Relaxed structures: amorphous SiO2/HfO2 with an oxide layer of 75% Nb and 25% Ti

Each slab has the added oxide between SiO2 below and HfO2 above. Learned potentials melted, quenched and relaxed it. DFT then relaxed only its middle, for up to 12 steps.

A slab (Hf24Nb6O115Si24Ti2), relaxed in r2SCAN:
171
Lattice="10.5 0 0 0 10.5 0 0 0 30" pbc="T T F"
O 4.976 3.59 5.498
O 7.311 4.863 5.549
O 5.118 6.359 5.558
O 6.064 8.851 5.61
O 5.819 0.955 5.699
O 8.28 0.032 5.831
O 8.697 2.614 5.804
O 0.345 1.408 5.877
O 3.318 1.573 5.976
Si 5.746 4.946 6.014
Si 4.845 2.131 6.25
O 3.46 8.271 6.213
Si 6.719 10.214 6.235
O 9.864 5.05 6.307
Si 5.002 7.804 6.288
Si 9.296 1.217 6.38
Si 8.514 4.124 6.362
Si 1.825 1.175 6.554
O 1.703 10.051 6.56
O 1.164 7.209 6.765
Si 2.095 8.552 7.04
Si 0.31 5.913 7.339
O 5.679 4.941 7.647
O 1.847 2.175 7.842
O 5.481 2.404 7.76
O 7.958 3.794 7.858
O 5.318 7.782 7.888
O 6.62 9.999 7.872
O 9.252 0.925 8.01
O 1.253 4.799 8.071
Si 6.4 3.652 8.331
O 9.771 6.56 8.364
O 2.117 8.838 8.638
Si 1.799 3.466 8.821
Si 5.643 9.071 8.821
O 8.858 8.914 9.039
O 4.357 10.012 9.139
Si 8.815 0.018 9.302
O 3.238 3.827 9.55
Si 9.408 7.495 9.617
Si 2.896 9.764 9.764
O 6.536 3.57 9.895
O 7.452 0.443 10.136
O 0.867 2.921 10.071
O 2.162 0.627 10.212
O 5.903 8.406 10.283
O 9.979 0.177 10.412
O 8.273 6.781 10.539
O 0.243 7.679 10.538
Si 1.545 1.847 11.118
Si 3.481 4.009 11.175
O 3.386 9.083 11.153
Si 6.506 3.636 11.491
O 2.919 5.479 11.562
Si 4.955 8.786 11.576
Si 7.064 0.59 11.731
O 2.719 2.726 11.845
O 4.978 4.066 11.788
Si 9.975 0.087 12.031
O 7.62 4.691 12.039
O 6.705 2.133 12.06
Si 8.219 6.226 12.077
Si 0.32 7.643 12.167
O 5.82 10.082 12.152
O 0.589 1.256 12.314
O 4.573 7.487 12.499
O 8.448 0.298 12.556
O 9.77 6.467 12.618
O 10.426 9.157 12.636
Si 3.199 6.606 12.696
O 1.788 7.399 12.774
O 7.296 7.096 13.07
O 3.408 5.871 14.131
Hf 7.324 7.537 15
O 3.047 9.717 15.099
O 5.777 8.741 15.19
O 8.793 8.827 15.3
O 8.603 5.941 15.39
O 0.58 1.668 15.533
O 3.521 1.93 15.471
Ti 2.207 0.616 15.753
Nb 2.867 5.833 15.933
O 8.896 3.535 16.026
O 0.998 5.857 16.023
Hf 4.456 9.222 16.483
O 3.466 4.285 16.601
O 3.66 7.351 16.666
Nb 9.849 2.219 16.784
Nb 9.672 5.396 16.752
O 0.733 9.959 16.849
O 8.706 0.539 16.925
O 5.59 0.589 16.885
Nb 4.461 2.33 17.039
O 5.914 3.457 17.041
Nb 9.547 9.11 16.959
O 6.829 7.164 17.051
O 9.784 7.301 17.279
O 3.003 0.415 17.428
O 0.376 3.799 17.435
Hf 7.126 0.543 18.276
O 8.428 5.124 18.346
O 8.064 9.136 18.413
O 8.219 2.331 18.512
O 3.206 2.678 18.545
O 5.386 8.943 18.6
O 0.298 1.732 18.708
Ti 6.602 7.417 18.738
Hf 1.46 0.045 18.892
Hf 6.771 3.853 18.945
O 2.75 5.753 18.886
O 2.648 8.737 18.889
O 5.687 1.98 19.017
O 0.36 5.732 19.021
O 5.75 5.678 18.98
O 0.152 8.935 19.047
Hf 1.61 3.973 19.113
Nb 1.546 7.28 19.537
O 8.086 7.261 20.127
O 2.894 0.429 20.243
O 8.095 0.384 20.221
Hf 9.367 2.045 20.29
Hf 9.241 5.535 20.275
Hf 4.195 9.141 20.342
Hf 4.157 2.077 20.369
Hf 4.213 5.561 20.375
Hf 9.136 9.112 20.364
O 8.143 3.826 20.561
O 0.203 3.731 20.652
O 2.931 3.854 20.684
O 5.45 3.851 20.734
O 0.109 0.286 20.8
O 5.316 7.406 20.777
O 5.311 0.246 20.862
O 0.081 7.314 20.879
O 2.755 7.254 20.913
O 4.225 2.064 22.465
O 9.476 2.06 22.464
O 4.227 5.557 22.46
O 9.475 5.562 22.46
O 4.225 9.073 22.457
O 9.473 9.072 22.456
O 1.5 2.062 22.663
O 6.751 2.058 22.654
O 1.497 5.559 22.657
O 6.749 5.555 22.66
O 1.498 9.063 22.653
O 6.747 9.058 22.657
Hf 0.382 0.312 22.948
Hf 5.632 0.309 22.946
Hf 0.385 7.312 22.944
Hf 5.638 7.307 22.947
Hf 0.384 3.808 22.951
Hf 5.632 3.805 22.951
Hf 8.215 2.056 24.046
Hf 2.97 5.559 24.042
Hf 8.22 5.556 24.045
Hf 2.969 9.063 24.041
Hf 8.22 9.06 24.042
Hf 2.968 2.06 24.051
O 4.258 0.312 24.419
O 9.507 0.308 24.421
O 4.26 3.81 24.423
O 9.508 3.811 24.42
O 4.262 7.312 24.413
O 9.512 7.313 24.413
O 1.816 0.309 24.475
O 7.065 0.309 24.471
O 1.819 3.813 24.477
O 7.068 3.804 24.476
O 1.823 7.311 24.465
O 7.073 7.307 24.472

A slab (Hf24Nb6O115Si24Ti2), relaxed in r2SCAN:
171
Lattice="10.5 0 0 0 10.5 0 0 0 31" pbc="T T F"
O 4.485 0.013 5.446
O 4.401 7.62 5.508
O 4.502 2.638 5.992
Si 3.951 9.093 6.045
O 2.312 8.982 6.086
O 3.802 5.15 6.188
Si 5.057 1.201 6.443
O 6.688 1.162 6.608
O 2.048 3.235 6.82
Si 3.596 3.694 6.836
Si 4.222 6.594 6.789
O 0.42 6.954 7.223
Si 1.615 8.083 7.295
O 10.227 4.294 7.445
O 8.996 0.065 7.495
O 5.656 6.439 7.531
O 4.698 9.013 7.508
O 8.428 6.353 7.721
O 2.917 7.122 7.704
Si 7.608 0.792 7.924
Si 0.862 3.185 7.92
O 4.47 0.941 7.96
Si 9.959 5.845 7.962
O 0.477 1.61 8.103
O 0.916 9.347 8.096
Si 10.395 0.1 8.357
O 4.059 3.789 8.384
Si 6.963 6.134 8.424
O 6.933 4.547 8.714
Si 5.059 10.08 8.656
O 8.03 2.126 8.795
O 6.671 10.283 8.823
O 1.39 3.783 9.347
Si 7.182 3.248 9.604
O 10.225 5.79 9.56
O 6.736 7.171 9.675
O 5.763 2.578 9.939
Si 4.217 3.072 9.873
O 10.005 10.318 9.918
O 4.313 9.829 10.046
O 3.302 1.751 10.203
Si 0.776 4.854 10.375
O 7.949 3.784 10.911
O 8.729 8.135 10.911
O 0.759 8.175 11.006
Si 9.978 9.144 11.032
Si 3.772 0.475 11.077
O 1.853 5.839 11.069
Si 7.142 7.918 11.058
O 4.019 3.949 11.245
O 0.048 3.928 11.456
O 6.597 9.366 11.624
Si 9.118 3.394 11.939
O 2.591 10.289 11.937
O 9.125 1.786 11.977
Si 1.309 7.039 12.029
O 4.976 0.874 12.121
O 6.597 6.905 12.211
O 9.938 9.844 12.49
Si 3.848 3.708 12.855
O 0.184 6.327 12.963
O 2.39 7.815 12.95
Si 9.434 0.719 13.137
O 2.788 2.531 13.255
Si 2.8 9.347 13.27
Nb 6.01 10.232 13.267
O 8.909 4.073 13.382
O 3.205 5.111 13.447
O 4.396 9.306 13.598
O 5.224 3.471 13.719
Si 6.515 7.122 13.814
O 7.971 0.443 13.861
O 10.431 1.311 14.22
O 6.73 8.665 14.231
Nb 9.483 5.657 14.314
O 7.754 6.28 14.383
O 5.183 6.524 14.481
O 2.096 10.082 14.501
Hf 1.864 1.563 14.68
Si 3.804 5.766 14.788
O 5.867 0.908 15.047
O 9.897 7.52 15.127
Ti 5.674 3.378 15.565
O 2.855 6.784 15.602
O 4.012 4.465 15.829
Nb 7.765 0.669 15.898
O 1.094 3.04 15.914
O 9.79 4.873 15.917
O 8.325 2.392 16.113
O 6.625 4.748 16.09
O 3.226 1.642 16.266
O 9.229 9.978 16.326
Nb 9.619 8.184 16.754
O 7.937 7.336 17.038
O 3.743 9.173 17.108
O 6.67 0.032 17.241
Hf 4.713 0.562 17.152
O 5.514 2.553 17.216
Hf 10.018 3.216 17.193
Hf 2.643 3.603 17.203
O 0.91 7.672 17.341
Nb 3.08 7.496 17.373
Hf 6.639 5.993 17.637
O 4.748 6.587 17.704
O 1.819 5.3 17.786
O 9.255 1.557 18.288
O 1.224 2.594 18.403
O 9.644 4.705 18.543
O 6.97 4.298 18.71
O 3.656 3.369 18.894
Hf 0.612 6.315 19.028
O 9.599 7.781 18.958
O 4.68 0.99 19.154
O 2.458 7.368 19.265
O 2.222 10.481 19.294
Hf 5.523 3.031 19.54
O 7.613 9.805 19.559
O 7.224 6.659 19.829
Nb 8.694 1.077 19.933
Hf 2.471 1.868 19.861
O 4.839 8.683 19.92
Hf 8.371 4.599 20.233
Ti 8.309 8.238 20.181
O 6.839 1.564 20.272
Hf 2.783 9.05 20.497
O 9.27 2.777 20.808
O 4.234 5.422 20.843
O 10.034 5.741 20.79
Hf 5.774 10.305 20.79
O 9.729 10.397 20.865
O 1.675 3.724 20.985
Hf 5.333 7.018 21.103
O 6.681 3.926 21.157
O 4.303 2.662 21.343
O 1.195 8.402 21.428
O 1.573 1.172 21.561
O 6.761 8.688 21.644
O 3.949 10.485 21.678
O 9.207 7.933 21.833
Hf 3.097 4.495 22.216
O 3.868 7.861 22.217
Hf 0.423 2.733 22.352
Hf 0.037 6.319 22.728
Hf 10.43 9.647 22.688
Hf 5.746 2.811 22.827
O 6.383 6.444 22.754
O 6.567 0.642 22.868
O 2.022 6.013 23.013
Hf 2.926 0.922 23.248
O 10.115 4.346 23.294
Hf 7.788 7.965 23.33
O 10.074 1.178 23.391
O 2.173 2.85 23.42
O 4.807 4.474 23.522
O 7.595 3.053 23.586
O 1.64 9.977 23.552
O 0.554 7.888 23.8
Hf 2.645 8.046 23.803
O 8.73 9.644 23.947
O 8.851 6.387 24.036
O 4.642 1.664 24.072
Hf 8.364 1.303 24.506
Hf 5.449 6.187 24.545
O 3.762 9.778 24.504
Hf 5.681 10.229 24.485
Hf 8.488 4.429 24.721
O 6.247 8.257 24.656
O 3.695 6.918 25.048
O 6.834 5.188 25.519
O 9.086 2.774 25.625
O 6.921 0.61 25.676

A slab (Hf24Nb6O115Si24Ti2), relaxed in r2SCAN:
171
Lattice="10.5 0 0 0 10.5 0 0 0 30" pbc="T T F"
O 0.985 2.749 5.412
O 1.237 5.369 5.539
O 4.037 5.784 5.61
O 2.121 0.061 5.786
O 10.129 0.573 5.787
O 2.299 7.861 5.764
O 9.185 4.072 5.995
Si 1.067 1.28 6.122
Si 0.334 4.105 6.11
O 6.572 4.59 6.098
Si 2.515 6.272 6.087
O 8.583 8.67 6.092
O 7.373 2.01 6.174
O 6.233 7.219 6.158
Si 5.492 5.781 6.424
Si 7.741 3.559 6.626
O 6.373 9.893 6.631
Si 1.964 9.177 6.661
Si 9.562 9.841 6.7
Si 7.108 8.425 6.791
Si 7.122 0.737 7.189
O 0.416 9.106 7.211
O 8.574 0.166 7.717
O 1.441 1.63 7.69
O 0.587 4.054 7.71
O 2.531 6.176 7.705
O 5.068 5.57 7.984
O 2.905 9.26 7.987
O 7.752 3.458 8.282
O 3.155 3.699 8.255
O 6.284 1.317 8.446
Si 1.657 3.068 8.427
O 7.347 8.009 8.35
Si 3.575 5.255 8.539
Si 6.969 2.527 9.313
Si 2.678 9.154 9.558
Si 7.935 8.369 9.831
O 9.562 8.665 9.876
O 1.197 2.879 9.971
O 1.64 7.977 9.969
O 3.459 5.447 10.139
O 2.195 0.082 10.244
O 5.926 3.412 10.158
O 4.159 9.292 10.28
O 7.92 1.867 10.41
O 7.236 9.636 10.603
O 7.71 7.013 10.695
O 4.211 1.676 10.75
Si 0.281 8.169 10.852
Si 3.652 0.198 11.006
Si 5.223 2.746 11.454
Ti 7.724 0.552 11.639
Si 1.002 2.965 11.573
O 10.213 6.816 11.559
O 9.494 0.443 11.704
Si 3.329 4.997 11.694
O 1.993 4.153 12.043
Si 8.62 6.695 11.999
O 0.764 9.199 12.045
O 10.026 3.37 12.081
O 4.509 3.983 12.189
O 1.294 1.507 12.317
Si 0.338 0.196 12.52
O 6.179 1.889 12.468
O 8.248 5.222 12.539
O 3.401 6.363 12.541
O 3.85 10.475 12.573
O 8.337 7.852 13.089
Si 9.176 4.094 13.256
O 7.722 0.153 13.597
O 8.26 3.038 14.069
Si 3.55 6.825 14.084
Si 3.942 9.967 14.067
O 10.44 10.476 14.119
O 10.181 4.933 14.232
O 4.05 8.366 14.181
Hf 6.816 1.754 14.534
Hf 8.684 9.074 14.554
O 4.816 5.982 14.703
O 2.173 6.592 14.849
O 2.567 10.441 14.775
O 5.227 0.06 14.863
O 10.199 7.752 15.109
O 5.597 3.188 15.386
Nb 0.386 6.085 15.549
O 7.147 8.717 15.702
Nb 1.024 10.353 15.835
O 1.598 4.279 16.137
Nb 5.444 4.879 16.071
O 7.4 1.136 16.399
O 9.536 10.033 16.536
Nb 5.613 9.4 16.63
O 9.527 5.75 16.845
O 1.579 8.905 16.828
O 1.303 1.297 16.865
O 6.886 5.423 17.052
O 4.858 7.83 17.154
O 4.556 0.301 17.414
O 4.107 5.026 17.368
O 1.395 6.399 17.493
Nb 8.416 0.402 17.81
Nb 2.04 4.537 17.838
O 6.795 9.664 18.161
Hf 8.369 6.203 18.376
Ti 1.285 8.054 18.409
O 9.531 1.635 18.512
O 0.566 3.676 18.7
O 6.382 2.273 18.91
O 3.017 2.919 18.932
Hf 4.591 6.621 18.939
Hf 1.143 1.357 18.957
O 6.659 7.216 19.024
O 9.943 7.528 18.985
O 3.065 8.173 18.965
O 0.496 9.875 19.046
Hf 4.588 1.308 19.11
O 2.835 5.624 19.447
O 2.783 0.396 19.668
O 8.405 4.745 19.689
O 8.391 10.085 19.851
O 5.207 4.955 20.07
Hf 6.73 8.871 20.178
O 5.115 10.182 20.27
Hf 6.683 3.49 20.384
Hf 10.146 3.659 20.556
Hf 9.924 8.925 20.552
Hf 3.276 4.133 20.715
Hf 3.255 9.207 20.682
O 0.814 1.936 20.806
O 4.772 7.694 20.808
O 4.775 2.529 20.943
O 1.368 8.245 20.912
O 8.382 2.564 20.998
O 8.306 7.78 20.99
O 1.353 4.385 21.186
O 3.069 0.524 22.514
O 6.578 0.527 22.512
O 10.079 0.527 22.507
O 3.067 5.776 22.516
O 6.576 5.78 22.512
O 10.073 5.78 22.518
O 3.072 3.048 22.714
O 6.574 3.052 22.704
O 10.073 3.054 22.706
O 3.082 8.301 22.711
O 6.581 8.304 22.702
O 10.084 8.302 22.71
Hf 1.32 1.934 22.997
Hf 4.824 1.936 22.999
Hf 8.326 1.936 22.993
Hf 1.33 7.184 23.004
Hf 4.83 7.187 22.997
Hf 8.33 7.187 22.998
Hf 3.072 4.519 24.099
Hf 6.575 4.521 24.093
Hf 10.073 4.52 24.099
Hf 3.082 9.769 24.099
Hf 6.583 9.769 24.094
Hf 10.084 9.772 24.095
O 1.325 0.558 24.468
O 4.827 0.56 24.467
O 8.335 0.56 24.463
O 1.319 3.367 24.526
O 4.827 3.371 24.524
O 8.322 3.37 24.522
O 1.325 5.809 24.476
O 4.823 5.811 24.465
O 8.322 5.812 24.471
O 1.335 8.617 24.531
O 4.837 8.619 24.526
O 8.33 8.62 24.524

A slab (Hf24Nb6O115Si24Ti2), relaxed in r2SCAN:
171
Lattice="10.5 0 0 0 10.5 0 0 0 30" pbc="T T F"
O 5.09 1.649 5.471
O 2.459 2.173 5.486
O 3.092 10.142 5.453
O 7.808 2.2 5.736
O 2.63 7.328 5.76
Si 3.602 1.123 5.956
O 6.095 4.151 5.997
O 10.441 2.784 6.051
O 2.141 4.635 6.144
O 9.418 0.23 6.214
Si 6.279 2.517 6.188
O 0.182 6.115 6.206
Si 3.26 8.761 6.303
Si 1.507 3.139 6.383
Si 9.194 1.832 6.512
Si 1.749 6.162 6.536
O 4.846 8.746 6.527
O 8.343 5.433 6.643
O 9.32 8.074 6.771
O 6.265 6.781 6.943
Si 6.777 5.261 6.988
Si 9.443 6.507 7.142
O 7.219 9.412 7.066
Si 8.832 9.543 7.167
Si 6.088 8.315 7.433
O 3.617 1.126 7.587
O 6.202 2.205 7.786
O 2.619 8.9 7.781
O 1.699 2.822 7.978
O 8.988 1.961 8.137
O 1.749 6.509 8.144
O 6.53 4.688 8.488
Si 3.077 2.262 8.614
O 4.138 3.494 8.714
O 9.324 9.931 8.665
O 9.465 6.393 8.774
Si 5.746 3.326 8.865
Si 2.61 7.685 8.856
O 5.972 8.357 9.066
O 3.969 6.852 9.169
Si 9.282 0.917 9.366
O 0.224 1.408 9.976
O 3.099 1.63 10.091
Si 5.111 7.47 10.088
O 1.75 7.99 10.16
O 6.214 3.436 10.444
Si 9.547 6.162 10.407
O 8.284 0.874 10.675
O 5.9 6.25 10.703
O 8.255 5.254 10.811
O 9.626 7.742 10.861
Si 6.709 4.896 11.048
O 4.278 8.409 11.079
O 0.227 5.483 11.331
Si 0.608 8.279 11.252
O 0.733 9.861 11.397
Si 0.668 0.931 11.452
Si 3.444 1.676 11.677
O 4.188 0.328 12.07
Si 8.452 0.843 12.33
O 1.906 1.619 12.259
O 4.234 2.917 12.28
Si 4.404 9.283 12.417
O 10.025 1.317 12.521
O 6.345 4.858 12.652
O 0.944 7.68 12.709
O 5.903 9.038 12.823
O 2.83 5.197 12.897
O 8.286 9.833 12.935
O 7.718 2.035 13.12
Nb 0.808 5.512 13.291
O 3.366 8.773 13.534
Nb 4.156 4.278 13.671
O 0.759 3.632 13.784
Si 7.157 8.98 13.809
O 7.319 7.295 13.941
Si 6.654 5.805 14.015
O 9.711 5.847 14.191
O 1.096 10.325 14.304
Ti 0.69 1.807 14.372
Nb 1.743 8.56 14.45
O 5.135 5.722 14.568
O 1.599 6.583 14.709
O 7.554 4.692 14.793
O 9.551 1.625 14.987
Nb 7.827 2.735 14.98
O 6.148 2.135 15.136
O 3.476 3.325 15.052
O 6.863 9.787 15.137
O 4.093 0.443 16.047
Nb 9.288 5.731 16.114
O 9.76 7.958 16.061
O 1.297 2.071 16.166
O 9.378 3.831 16.229
O 2.395 8.733 16.185
Hf 6.225 0.498 16.633
Hf 3.378 2.07 16.746
O 7.929 1.835 16.799
O 7.666 6.113 16.931
Hf 9.983 2.06 17.254
O 0.204 5.849 17.328
O 10.274 0.08 17.535
O 5.11 2.511 17.491
O 5.2 9.241 17.501
Ti 3.443 9.437 17.507
O 7.761 9.639 17.52
Nb 9.498 8.898 17.603
O 2.962 0.605 18.368
O 2.462 4.506 18.649
O 2.908 7.866 18.656
O 6.45 0.752 18.756
O 7.854 4.168 18.772
O 8.181 7.657 18.847
Hf 6.865 5.955 18.859
Hf 1.419 6.233 18.873
O 10.146 2.831 19.045
O 0.108 8.15 19.086
Hf 6.338 2.704 19.203
Hf 6.629 9.266 19.259
O 5.328 4.653 19.353
O 5.592 7.412 19.507
O 10.39 5.759 20.14
O 4.847 9.738 20.243
O 4.728 2.335 20.323
Hf 9.142 3.971 20.3
Hf 3.535 4.103 20.253
Hf 3.399 0.747 20.379
Hf 3.847 7.951 20.465
Hf 9.262 7.544 20.552
O 7.87 5.942 20.721
O 2.754 6.067 20.706
O 2.323 2.472 20.751
O 7.691 2.619 20.769
O 7.925 9.227 20.779
O 2.444 9.45 20.818
O 0.679 0.707 22.389
O 5.929 0.702 22.401
O 0.674 4.202 22.389
O 5.924 4.197 22.403
O 0.677 7.704 22.391
O 5.926 7.693 22.402
O 3.208 0.701 22.585
O 8.457 0.7 22.594
O 3.204 4.206 22.587
O 8.451 4.197 22.602
O 3.206 7.704 22.587
O 8.454 7.699 22.598
Hf 7.34 2.447 22.889
Hf 2.091 2.453 22.868
Hf 7.34 5.948 22.889
Hf 2.09 5.954 22.871
Hf 7.343 9.449 22.885
Hf 2.091 9.454 22.871
Hf 4.675 0.7 23.982
Hf 9.932 0.7 23.98
Hf 4.673 4.201 23.983
Hf 9.932 4.198 23.981
Hf 4.673 7.7 23.983
Hf 9.93 7.7 23.981
O 0.727 2.453 24.346
O 0.726 5.951 24.347
O 0.725 9.455 24.346
O 5.97 2.447 24.361
O 8.785 2.447 24.414
O 3.528 2.452 24.398
O 5.971 5.945 24.362
O 3.527 5.954 24.402
O 8.786 5.951 24.411
O 5.969 9.449 24.352
O 3.527 9.452 24.405
O 8.784 9.451 24.411

A slab (Hf24Nb6O115Si24Ti2), relaxed in r2SCAN:
171
Lattice="10.5 0 0 0 10.5 0 0 0 30" pbc="T T F"
O 4.387 8.602 5.495
O 2.157 7.042 5.635
O 7.006 9.18 5.66
O 1.742 9.541 5.713
O 4.971 0.527 5.905
O 9.665 8.575 5.923
Si 2.89 8.423 6.071
Si 5.517 9.542 6.212
O 5.868 2.868 6.35
O 10.315 5.756 6.315
O 10.125 0.453 6.443
O 2.182 4.626 6.375
O 7.888 6.806 6.419
O 8.047 4.34 6.519
Si 8.16 8.385 6.494
Si 0.329 9.527 6.533
Si 1.388 6 6.612
O 3.144 2.26 6.658
Si 4.702 1.822 6.817
O 0.4 2.81 6.833
Si 8.85 5.644 6.984
Si 1.938 3.24 7.138
Si 7.188 3.207 7.242
Si 9.874 1.693 7.415
O 8.286 2.009 7.397
O 3.113 8.473 7.688
O 5.635 9.435 7.825
O 1.496 6.551 8.144
O 8.072 8.752 8.088
O 0.643 9.047 8.071
O 4.987 1.571 8.409
O 8.966 5.626 8.607
Si 1.843 8.073 8.612
O 1.97 3.516 8.723
O 6.578 3.609 8.711
O 10.328 1.296 8.899
Si 6.776 9.222 8.952
Si 5.464 2.696 9.493
O 6.183 8.023 9.816
O 4.216 3.589 9.955
O 7.081 10.399 9.981
Si 8.301 5.294 10.07
O 2.452 8.17 10.059
Si 2.651 3.279 10.151
Si 0.666 1.201 10.327
O 2.235 1.698 10.369
O 6.718 5.617 10.415
O 8.592 3.749 10.468
O 5.953 2.032 10.862
O 0.579 10.181 10.922
Si 6.047 6.991 11.016
O 9.153 6.241 11.079
Si 6.827 0.758 11.336
O 2.222 4.343 11.316
O 0.068 2.3 11.36
O 4.448 7.004 11.43
Si 3.273 8.21 11.445
Si 9.046 2.734 11.631
O 8.287 1.331 11.697
O 4.071 9.514 11.888
O 7.077 7.417 12.229
Si 0.523 9.214 12.23
O 1.809 8.183 12.345
Si 8.674 7.084 12.374
O 9.598 8.427 12.37
O 6.245 0.086 12.663
Si 2.272 4.663 12.903
O 8.877 3.438 13.079
O 0.756 4.68 13.455
O 2.827 6.089 13.464
O 0.495 10.171 13.549
O 3.149 3.442 13.573
O 8.928 6.2 13.709
Ti 4.894 9.73 13.651
O 3.453 8.67 14.23
O 6.064 2.59 14.408
Nb 9.636 4.54 14.39
Si 2.516 7.413 14.407
O 5.988 8.719 14.671
O 4.281 0.689 14.937
O 8.678 1.006 14.86
O 0.966 7.716 14.916
Nb 4.264 2.927 15.009
Nb 9.842 10.014 15.055
O 7.975 4.075 15.541
O 0.146 3.252 15.6
O 8.63 8.783 15.625
Nb 7.288 1.932 15.742
O 4.353 4.571 15.739
O 2.929 6.866 15.961
O 9.985 5.708 16.151
O 6.534 0.266 16.338
O 2.986 2.263 16.433
Hf 6.702 8.395 16.479
O 0.307 10.438 16.531
Hf 0.997 6.819 16.726
O 5.482 2.391 16.828
O 5.575 6.689 16.836
Nb 4.461 0.519 16.874
Hf 1.305 3.207 17.116
Ti 4.081 5.861 17.133
Hf 8.465 4.843 17.293
O 8.3 2.393 17.355
O 1.861 5.087 17.385
O 4.914 9.195 17.382
O 8.03 6.829 17.488
O 2.717 10.2 17.59
O 0.245 8.207 18.044
O 10.065 4.024 18.401
O 7.371 9.127 18.401
O 0.8 1.741 18.511
Nb 0.888 10.275 18.473
O 6.958 4.316 18.607
O 4.129 4.409 18.556
O 3.452 7.069 18.664
O 4.606 0.997 18.796
Hf 5.515 2.808 18.902
Hf 8.925 7.95 18.932
Hf 9.156 2.101 19.126
Hf 3.749 8.98 19.09
O 9.616 0.05 19.187
O 7.197 1.506 19.612
O 8.809 6.141 19.923
O 1.904 9.49 19.865
Hf 3.325 5.412 20.198
O 1.505 6.333 20.216
Hf 6.987 10.073 20.159
Hf 0.148 4.925 20.27
Hf 6.837 5.325 20.368
O 5.247 9.157 20.447
O 5.22 6.298 20.462
O 1.823 3.828 20.579
O 8.976 3.43 20.659
O 5.45 3.655 20.701
O 8.453 8.774 20.697
O 7.017 4.85 22.315
O 0.015 4.852 22.314
O 3.515 4.853 22.316
O 0.023 10.103 22.31
O 3.522 10.098 22.311
O 7.016 10.102 22.313
O 0.016 2.327 22.508
O 3.518 2.325 22.502
O 7.013 2.324 22.506
O 0.012 7.576 22.509
O 3.516 7.573 22.512
O 7.02 7.572 22.503
Hf 1.767 3.442 22.794
Hf 5.265 3.444 22.796
Hf 8.764 3.442 22.797
Hf 1.765 8.689 22.794
Hf 5.269 8.69 22.795
Hf 8.765 8.692 22.794
Hf 0.017 0.854 23.895
Hf 3.518 0.854 23.893
Hf 7.015 0.856 23.897
Hf 0.011 6.104 23.9
Hf 3.513 6.104 23.901
Hf 7.016 6.106 23.898
O 1.77 2 24.318
O 5.264 2.005 24.324
O 8.764 2.005 24.323
O 1.763 4.808 24.27
O 5.263 4.812 24.271
O 8.764 4.812 24.27
O 1.76 7.251 24.324
O 5.269 7.253 24.322
O 8.762 7.256 24.329
O 1.77 10.058 24.265
O 5.269 10.061 24.268
O 8.77 10.065 24.262
